Relaxed structures: Fm-3m NdSe(100) on P21/c LaVO4(010)

8 cells of NdSe(100) on 3 of LaVO4(010), with [01-1] along [001]; the film is strained by +0.6% and −4.5% in the plane and +0.6% along its normal. The learned potential PET-MAD placed the film on the substrate, for up to three pairs of terminations. DFT then relaxed up to 6 Å on each side of the interface, with the rest of the substrate held and the rest of the film rigid, and the same atoms of each slab alone.

The interface (30 La, 32 Nd, 120 O, 32 Se and 30 V atoms), relaxed in r2SCAN+rVV10:
244
Lattice="4.8944 6.7786 0 -15.2266 6.7786 0 0 0 43.2" pbc="T T F"
O -2.253 5.15 6.859
O -8.96 5.15 6.859
O -10.773 11.929 6.859
O -13.192 6.565 7.423
O -6.485 6.565 7.423
O 0.221 6.565 7.423
V -7.619 5.399 7.882
V -0.911 5.399 7.882
V -9.431 12.177 7.882
La -11.027 5.332 7.996
La -4.32 5.332 7.996
La 2.387 5.332 7.996
O -4.254 2.802 8.088
O -12.774 9.58 8.088
O -6.067 9.58 8.088
O -6.564 4.057 8.151
O 0.143 4.057 8.151
O -8.377 10.835 8.151
O -10.564 7.683 8.492
O -3.857 7.684 8.492
O 2.85 7.684 8.492
V -3.163 2.06 9.145
V -11.682 8.839 9.145
V -4.975 8.839 9.145
La 0.216 1.865 9.245
La -8.303 8.644 9.245
La -1.596 8.644 9.245
O -8.352 6.028 9.32
O -1.645 6.028 9.32
O -10.164 12.807 9.32
O -2.073 3.218 9.716
O -10.593 9.997 9.716
O -3.886 9.997 9.716
O -10.985 5.22 10.386
O -4.278 5.22 10.386
O 2.429 5.22 10.386
O -12.756 8.274 10.375
O -6.049 8.274 10.375
O 0.658 8.274 10.375
O -6.421 3.504 11.108
O 0.286 3.504 11.108
O -8.234 10.282 11.108
O -0.173 0.804 11.513
La -8.723 4.907 11.495
La -2.016 4.907 11.495
O -8.693 7.582 11.513
O -1.986 7.582 11.513
La -10.536 11.685 11.495
V -5.406 4.756 11.602
V 1.301 4.756 11.602
V -7.219 11.535 11.602
O -13.226 5.952 12.044
O -6.519 5.952 12.044
O 0.189 5.952 12.044
O -2.23 2.595 12.405
O -10.749 9.374 12.405
O -4.042 9.374 12.405
V -1.134 1.352 12.813
V -9.654 8.131 12.813
V -2.947 8.131 12.813
O -4.442 4.159 12.883
O 2.265 4.159 12.883
La -12.971 8.291 12.874
La -6.264 8.291 12.874
La 0.443 8.291 12.874
O -6.255 10.938 12.883
O -10.732 6.889 13.239
O -4.025 6.889 13.239
O 2.682 6.889 13.239
O 0.026 1.734 14.029
O -8.546 5.045 13.993
O -1.839 5.045 13.993
O -8.493 8.512 14.029
O -1.786 8.512 14.029
O -10.358 11.824 13.993
O -13.014 6.669 14.783
O -6.307 6.669 14.783
O 0.4 6.669 14.783
O -4.077 2.619 15.139
La -10.775 5.266 15.148
La -4.068 5.266 15.148
La 2.639 5.266 15.148
O -12.597 9.398 15.139
O -5.89 9.398 15.139
V -7.385 5.427 15.209
V -0.678 5.427 15.209
V -9.198 12.205 15.209
O -6.29 4.183 15.617
O 0.417 4.183 15.617
O -8.102 10.962 15.617
O -10.549 7.573 16.034
O -3.842 7.573 16.034
O 2.864 7.573 16.034
V -3.125 2.037 16.442
V -11.645 8.816 16.442
V -4.938 8.816 16.442
La 0.192 1.877 16.503
O -8.337 6.009 16.512
O -1.63 6.009 16.512
La -8.328 8.655 16.503
La -1.621 8.655 16.503
O -10.149 12.787 16.512
O -2.048 3.279 16.868
O -10.567 10.058 16.868
O -3.86 10.058 16.868
O -10.94 5.123 17.622
O -4.233 5.123 17.622
O 2.474 5.123 17.622
O -12.806 8.434 17.658
O -6.099 8.434 17.658
O 0.608 8.434 17.658
O -6.472 3.499 18.412
O 0.235 3.499 18.412
O -8.284 10.278 18.412
O -0.183 0.77 18.768
V -5.394 4.741 18.838
V 1.313 4.741 18.838
La -8.711 4.902 18.777
La -2.004 4.902 18.777
O -8.702 7.549 18.768
O -1.995 7.549 18.768
V -7.207 11.52 18.838
La -10.524 11.681 18.777
O -13.165 5.992 19.267
O -6.477 5.988 19.252
O 0.25 5.993 19.271
O -2.263 2.565 19.534
O -10.766 9.419 19.588
O -4.09 9.375 19.566
V -9.623 8.23 20.024
V -2.903 8.24 20.035
V -1.101 1.446 20.054
O -4.412 4.182 20.126
La -6.186 8.241 20.147
La -12.92 8.348 20.118
O -6.213 10.993 20.134
O 2.267 4.235 20.174
La 0.502 8.275 20.163
O -10.723 7.044 20.583
O -3.859 7.014 20.719
O 2.777 7.062 20.81
O 0.088 2.074 21.141
O -1.724 8.88 21.113
O -8.396 8.669 21.182
O -1.878 4.863 21.346
O -10.363 11.692 21.29
O -8.479 5.118 21.507
O -6.109 6.418 22.017
O -13.276 6.796 22.007
O 0.023 6.701 22.203
La -4.027 5.074 22.322
La -10.832 5.372 22.306
O -5.823 9.394 22.346
O -4.079 2.621 22.377
La 2.607 5.216 22.478
V -9.285 12.203 22.516
O -12.584 9.498 22.571
V -0.852 5.264 22.73
V -7.301 5.443 22.735
O -7.983 11.214 23.162
O -6.383 4.144 23.424
La -1.274 8.431 23.366
La 0.499 1.813 23.452
O 0.603 4.363 23.503
La -8.279 8.832 23.499
O -10.388 12.862 23.749
V -2.982 2.108 23.777
O -1.646 3.226 23.789
O -10.365 7.385 23.768
V -11.497 8.767 23.819
O -3.686 8.198 23.949
V -5.006 9.365 23.853
O -7.918 6.445 24.007
O -10.293 10.136 23.963
O -9.595 4.312 24.123
O -2.033 5.937 24.077
O 2.434 7.276 24.075
O -12.889 7.952 24.665
O -6.361 8.954 24.874
O -4.458 2.274 24.961
Nd -0.597 4.477 25.611
Nd -10.029 11.64 25.738
Nd -9.182 5.836 25.846
Nd -3.459 6.812 25.897
Nd 1.931 7.768 26.463
Nd -5.752 3.372 26.607
Se 2.388 4.726 26.737
Se -0.092 1.388 26.75
Se -12.072 5.447 26.803
Nd -12.421 8.508 26.776
Se -9.48 8.804 26.845
Se -6.306 6.291 26.869
Se -3.771 9.762 26.918
Se -3.028 4.033 27.043
Se -0.832 7.129 26.991
Nd -6.644 9.274 27.091
Se -9.918 11.882 29.644
Se -5.936 3.383 29.699
Se -9.175 5.95 29.654
Se -3.543 6.822 29.742
Se 2.092 7.666 29.682
Nd 0.017 1.291 29.835
Se -0.31 4.246 29.767
Nd 2.492 4.703 29.849
Se -12.375 8.496 29.795
Nd -3.122 3.878 29.931
Nd -11.997 5.517 29.868
Nd -6.352 6.336 29.889
Nd -0.721 7.175 29.929
Nd -9.538 8.91 29.871
Se -6.7 9.326 29.943
Nd -3.865 9.786 29.904
Se 0.044 1.294 32.775
Nd -5.973 3.413 32.818
Se -3.151 3.836 32.775
Nd -0.33 4.261 32.818
Se 2.491 4.683 32.775
Se -11.988 5.531 32.775
Nd -9.167 5.955 32.818
Se -6.346 6.378 32.775
Nd -3.525 6.803 32.818
Se -0.704 7.225 32.775
Nd 2.117 7.65 32.818
Nd -12.362 8.497 32.818
Se -9.541 8.92 32.775
Nd -6.72 9.345 32.818
Se -3.899 9.767 32.775
Nd -9.915 11.887 32.818
Nd 0.041 1.298 35.7
Nd -3.153 3.84 35.7
Nd 2.489 4.688 35.7
Nd -11.99 5.535 35.7
Nd -6.348 6.382 35.7
Nd -0.706 7.23 35.7
Nd -9.543 8.924 35.7
Nd -3.901 9.772 35.7
Se -5.974 3.416 36.063
Se -0.332 4.264 36.063
Se -9.169 5.958 36.063
Se -3.527 6.806 36.063
Se 2.115 7.653 36.063
Se -12.364 8.5 36.063
Se -6.722 9.348 36.063
Se -9.916 11.89 36.063

The strained slab of Fm-3m NdSe(100) alone (32 Nd and 32 Se atoms), relaxed in r2SCAN+rVV10:
64
Lattice="4.8944 6.7786 0 -15.2266 6.7786 0 0 0 23.04" pbc="T T F"
Se 0.036 1.323 6.855
Se -3.159 3.865 6.854
Se 2.483 4.712 6.854
Se -11.996 5.56 6.855
Se -6.354 6.407 6.854
Se -0.712 7.255 6.854
Se -9.549 8.949 6.854
Se -3.907 9.796 6.854
Nd -5.98 3.442 7.287
Nd -0.338 4.289 7.288
Nd -9.175 5.984 7.288
Nd -3.533 6.831 7.287
Nd 2.109 7.678 7.288
Nd -12.37 8.526 7.288
Nd -6.728 9.373 7.288
Nd -9.922 11.915 7.288
Nd 0.036 1.32 9.946
Nd -3.158 3.862 9.946
Nd 2.484 4.71 9.946
Nd -11.995 5.557 9.946
Nd -6.353 6.404 9.945
Nd -0.711 7.251 9.946
Nd -9.548 8.946 9.945
Nd -3.906 9.794 9.946
Se -5.979 3.438 10.141
Se -0.337 4.286 10.141
Se -9.174 5.981 10.141
Se -3.532 6.828 10.141
Se 2.11 7.676 10.141
Se -12.369 8.523 10.141
Se -6.727 9.37 10.141
Se -9.922 11.912 10.141
Se 0.038 1.316 13.018
Se -3.157 3.858 13.018
Se 2.485 4.705 13.018
Se -11.994 5.552 13.018
Se -6.352 6.4 13.018
Se -0.71 7.247 13.018
Se -9.547 8.942 13.018
Se -3.905 9.789 13.018
Nd -5.978 3.435 13.062
Nd -0.336 4.282 13.062
Nd -9.173 5.977 13.062
Nd -3.531 6.824 13.062
Nd 2.111 7.672 13.062
Nd -12.368 8.519 13.062
Nd -6.726 9.366 13.062
Nd -9.921 11.908 13.062
Nd 0.036 1.32 15.943
Nd -3.159 3.862 15.943
Nd 2.483 4.709 15.943
Nd -11.996 5.557 15.943
Nd -6.354 6.404 15.943
Nd -0.712 7.251 15.943
Nd -9.549 8.946 15.943
Nd -3.907 9.793 15.943
Se -5.98 3.438 16.306
Se -0.338 4.285 16.306
Se -9.175 5.98 16.306
Se -3.533 6.827 16.306
Se 2.11 7.675 16.306
Se -12.369 8.522 16.306
Se -6.727 9.369 16.306
Se -9.922 11.911 16.306
